Relaxed surfaces of Ga2SnZnN4 (Pmn21)

Miller indices refer to the conventional cell with roughly a = 6.6 Å, b = 5.7 Å, c = 5.3 Å. A slab's termination, or an adsorbate's site, needn't be the most stable one. Unless it was free, the lattice is the bulk crystal's, which may come from another functional.

A (110) slab (12 Ga, 24 N, 6 Sn and 6 Zn atoms), relaxed in r2SCAN:
48
Lattice="5.3284 0 0 0 8.6602 0 0 0 26.5456" pbc="T T F"
N 0.661 1.77 7.15
Zn 2.552 1.696 7.364
N 3.407 8.64 7.497
Ga 5.207 0.204 7.752
N 0.75 5.014 8.323
Sn 0.034 3.121 8.515
N 3.289 3.111 8.658
Ga 2.549 4.841 8.65
N 0.604 7.976 9.305
Sn 2.67 8.031 9.275
N 3.405 6.147 9.677
Ga 0.016 6.163 9.657
N 0.714 2.523 10.426
Ga 2.661 2.442 10.454
N 3.278 0.633 10.823
Zn 0.004 0.666 10.803
N 0.62 5.536 11.438
Zn 2.668 5.564 11.52
Ga 0.01 3.699 11.788
N 3.381 3.679 11.775
Ga 2.666 0.025 12.577
N 0.716 0.066 12.601
Sn 0.008 6.823 12.917
N 3.259 6.859 12.98
N 0.595 3.08 13.566
Sn 2.672 3.116 13.628
N 3.38 1.212 13.944
Ga 0.002 1.254 13.969
Ga 2.674 6.24 14.757
N 0.717 6.26 14.771
Zn 0.004 4.375 15.026
N 3.284 4.404 15.108
N 0.614 0.646 15.722
Zn 2.668 0.613 15.743
N 3.378 7.416 16.119
Ga 5.325 7.497 16.092
N 0.741 3.793 16.869
Ga 2.68 3.777 16.888
N 3.268 1.964 17.241
Sn 0.006 1.909 17.27
Ga 5.213 5.098 17.895
N 0.624 6.828 17.888
Sn 2.698 6.819 18.031
N 3.414 4.925 18.222
Ga 2.543 1.075 18.793
N 0.743 1.299 19.049
Zn 5.216 8.243 19.181
N 3.325 8.17 19.396

A (001) slab (16 Ga, 32 N, 8 Sn and 8 Zn atoms), relaxed in r2SCAN with the first 24 atoms held:
64
Lattice="5.6907 0 0 0 13.0562 0 0 0 24.9367" pbc="T T F"
Zn 0.983 0 11.755
Ga 3.765 1.63 11.753
Sn 0.941 3.264 11.755
Ga 3.765 4.898 11.753
Zn 0.983 6.528 11.755
Ga 3.765 8.158 11.753
Sn 0.941 9.792 11.755
Ga 3.765 11.426 11.753
N 4.685 0 12.343
N 4.685 6.528 12.343
N 4.668 3.264 12.367
N 4.668 9.792 12.367
N 1.959 1.625 12.468
N 1.959 4.903 12.468
N 1.959 8.153 12.468
N 1.959 11.431 12.468
Sn 4.749 0 14.42
Ga 1.926 1.634 14.418
Zn 4.707 3.264 14.419
Ga 1.926 4.894 14.418
Sn 4.749 6.528 14.42
Ga 1.926 8.162 14.418
Zn 4.707 9.792 14.419
Ga 1.926 11.422 14.418
N 2.02 9.245 6.08
N 2.02 10.339 6.08
Sn 4.652 6.531 8.538
Sn 4.652 13.054 8.538
Ga 1.907 1.596 9.388
Zn 4.67 3.264 9.41
Ga 1.907 4.932 9.388
Ga 1.904 8.122 9.381
Zn 4.666 9.792 9.399
Ga 1.904 11.462 9.381
N 0.977 3.264 9.539
N 0.931 6.53 9.513
N 0.931 13.054 9.513
N 0.971 9.792 9.561
N 3.741 1.59 9.712
N 3.741 4.939 9.712
N 3.735 8.125 9.719
N 3.735 11.459 9.719
N 1.002 3.264 14.882
N 1.038 6.555 14.933
N 1.038 13.029 14.933
N 3.734 1.641 14.98
N 3.734 4.887 14.98
N 3.719 8.205 15.029
N 0.988 9.792 14.959
N 3.719 11.379 15.029
Ga 4.121 8.18 16.947
Ga 4.121 11.404 16.947
Zn 0.831 0.276 17.131
Ga 3.801 1.647 17.091
Sn 1.002 3.264 17.146
Ga 3.801 4.881 17.091
Zn 0.831 6.252 17.131
Sn 1.11 9.792 17.135
N 4.695 6.545 17.411
N 4.695 13.039 17.411
N 4.711 3.264 17.465
N 2.02 1.589 17.631
N 2.02 4.939 17.631
N 4.8 9.792 17.57

A (010) slab (8 Ga, 16 N, 4 Sn and 4 Zn atoms), relaxed in r2SCAN:
32
Lattice="5.3284 0 0 0 6.5281 0 0 0 23.888" pbc="T T F"
N 3.395 1.664 7.165
N 3.395 4.864 7.165
Ga 5.176 1.641 7.471
Ga 5.176 4.887 7.471
N 0.64 0 8.037
Sn 2.705 0 8.043
Zn 2.679 3.264 8.003
N 0.66 3.264 8.086
N 3.276 0 10.093
Zn 5.31 0 10.136
Sn 0.003 3.264 10.101
N 3.269 3.264 10.119
Ga 2.686 1.624 10.992
Ga 2.686 4.904 10.992
N 0.732 1.616 11.062
N 0.732 4.912 11.062
N 3.396 1.648 12.826
N 3.396 4.88 12.826
Ga 0.022 1.64 12.896
Ga 0.022 4.888 12.896
N 0.605 0 13.769
Sn 2.667 0 13.787
N 0.612 3.264 13.795
Zn 2.646 3.264 13.752
N 3.324 0 15.802
Sn 0.041 3.264 15.845
Zn 0.015 0 15.885
N 3.304 3.264 15.851
Ga 2.512 1.623 16.417
Ga 2.512 4.905 16.417
N 0.731 1.6 16.723
N 0.731 4.928 16.723

A (230) slab (28 Ga, 56 N, 14 Sn and 14 Zn atoms), relaxed in r2SCAN:
112
Lattice="5.3284 0 0 0 22.6513 0 0 0 25.8884" pbc="T T F"
N 3.391 0.48 7.141
N 0.657 2.3 7.158
N 0.735 19.379 7.247
N 3.248 17.439 7.259
Sn 5.234 17.545 7.343
Ga 5.191 0.658 7.434
Zn 2.548 2.199 7.358
Ga 2.543 19.14 7.558
Sn 0.031 3.374 8.756
N 3.42 8.979 8.76
N 0.695 10.8 8.81
Ga 2.69 16.336 8.829
N 3.382 20.263 8.793
Ga 5.318 20.296 8.81
N 0.593 22.121 8.776
Sn 2.659 22.196 8.773
N 3.285 3.331 8.892
N 0.753 5.259 8.922
N 3.308 14.599 8.881
N 0.737 16.51 8.869
Zn 2.596 10.722 9.002
Ga 5.221 9.154 9.062
Zn 5.172 14.729 9.14
Ga 2.553 5.043 9.212
Ga 0.023 6.153 10.449
N 0.618 7.985 10.427
Sn 2.683 8.07 10.405
Sn 0.04 11.817 10.437
Ga 2.703 13.7 10.425
N 3.37 17.443 10.391
N 0.609 19.323 10.411
N 3.268 0.48 10.535
Zn 5.321 0.524 10.531
Ga 2.656 2.336 10.523
N 0.708 2.408 10.515
N 3.411 6.125 10.464
N 3.297 11.844 10.536
Ga 5.315 17.457 10.48
Zn 2.664 19.316 10.513
N 0.757 13.741 10.557
N 0.609 16.497 12.049
Ga 0.009 3.324 12.076
N 3.378 3.293 12.058
N 0.622 5.18 12.08
Ga 2.691 10.891 12.149
Ga 0.013 14.597 12.141
N 3.397 14.584 12.086
Sn 2.693 16.498 12.106
Sn 0 20.303 12.126
Ga 2.658 22.198 12.143
Zn 2.671 5.21 12.152
Zn 0.018 9.033 12.171
N 3.297 9.006 12.158
N 0.742 10.917 12.178
N 3.251 20.331 12.185
N 0.707 22.233 12.173
N 3.371 0.455 13.715
Ga 5.322 0.49 13.745
N 0.587 2.357 13.704
Ga 2.677 8.092 13.747
Ga 0.027 11.797 13.74
N 3.406 11.772 13.71
N 0.633 13.683 13.73
Zn 2.682 13.656 13.718
Zn 0.006 17.479 13.736
Sn 2.664 2.385 13.762
Sn 0.029 6.191 13.782
N 3.273 6.191 13.84
N 0.733 8.104 13.803
N 3.286 17.508 13.808
N 0.714 19.396 13.831
Ga 2.673 19.365 13.813
N 3.421 8.948 15.331
Zn 5.328 3.372 15.375
Ga 2.651 5.231 15.408
N 0.633 10.845 15.352
Ga 2.687 16.536 15.439
N 0.746 16.564 15.425
N 3.372 20.28 15.373
Ga 5.32 20.353 15.365
N 0.604 22.209 15.353
Zn 2.656 22.164 15.357
N 3.273 3.365 15.478
N 0.706 5.246 15.497
Ga 0.039 8.989 15.463
Sn 2.704 10.872 15.452
Sn 0.019 14.618 15.483
N 3.282 14.703 15.462
Zn 2.508 7.959 16.748
Ga 5.217 17.645 16.676
Ga 2.557 13.534 16.827
Zn 5.26 11.967 16.887
N 3.402 6.179 17.019
N 0.643 8.089 17.007
N 3.417 17.429 16.967
N 0.621 19.358 16.997
Sn 5.323 0.493 17.116
N 3.257 0.567 17.112
N 0.718 2.426 17.095
Ga 2.654 2.392 17.078
Ga 0.026 6.353 17.059
N 3.359 11.888 17.078
N 0.756 13.71 17.128
Sn 2.695 19.314 17.132
Ga 5.207 3.549 18.331
Sn 2.57 5.144 18.545
Zn 5.212 20.489 18.531
Ga 2.527 22.03 18.455
N 3.399 3.309 18.641
N 0.584 5.249 18.63
N 3.321 20.388 18.73
N 0.727 22.209 18.747

A (210) slab (16 Ga, 32 N, 8 Sn and 8 Zn atoms), relaxed in r2SCAN:
64
Lattice="5.3284 0 0 0 13.1206 0 0 0 23.7915" pbc="T T F"
N 0.654 0.733 7.168
N 0.733 4.14 7.217
N 0.733 10.699 7.183
N 0.564 7.335 7.286
Sn 2.527 7.397 7.326
Zn 2.535 0.771 7.411
Ga 2.505 10.687 7.478
Ga 2.528 4.095 7.56
Sn 0.033 2.406 8.042
N 3.406 5.689 8.039
Zn 0.017 9.112 8.007
Ga 0.046 12.256 7.976
Ga 0.024 5.688 8.052
N 3.419 12.252 8.067
N 3.289 2.487 8.172
N 3.327 9.073 8.158
N 0.716 2.517 10.039
N 0.612 5.664 9.975
N 0.729 9.078 10.031
N 0.602 12.256 9.988
Sn 2.671 12.314 10.038
Ga 2.655 2.464 10.08
Zn 2.652 5.724 10.051
Ga 2.661 9.045 10.075
Zn 0.029 0.846 10.941
Ga 0.008 4.068 10.923
N 3.379 4.063 10.914
Sn 0.016 7.384 10.922
N 3.403 10.607 10.92
Ga 0.028 10.655 10.906
N 3.303 0.888 11.003
N 3.263 7.428 10.976
N 0.599 4.069 12.816
N 0.639 10.608 12.789
Ga 2.692 0.842 12.885
N 0.739 0.89 12.872
Sn 2.68 4.113 12.87
N 0.715 7.433 12.878
Ga 2.672 7.428 12.869
Zn 2.693 10.65 12.851
Ga 5.325 2.451 13.717
Zn 5.316 5.773 13.741
Ga 5.319 9.033 13.712
N 3.393 2.419 13.76
N 3.276 5.832 13.816
N 3.381 8.98 13.752
Sn 0.007 12.304 13.754
N 3.266 12.361 13.804
N 0.663 2.424 15.634
N 0.625 9.01 15.619
Ga 2.688 5.809 15.74
Sn 2.697 9.091 15.749
N 0.755 12.366 15.725
Zn 2.681 2.385 15.784
N 0.742 5.807 15.752
Ga 2.711 12.361 15.816
Ga 5.192 7.402 16.232
Ga 5.169 0.81 16.313
Zn 5.199 10.725 16.381
Sn 5.192 4.1 16.466
N 3.228 4.162 16.506
N 3.397 0.797 16.609
N 3.397 7.357 16.575
N 3.318 10.764 16.623
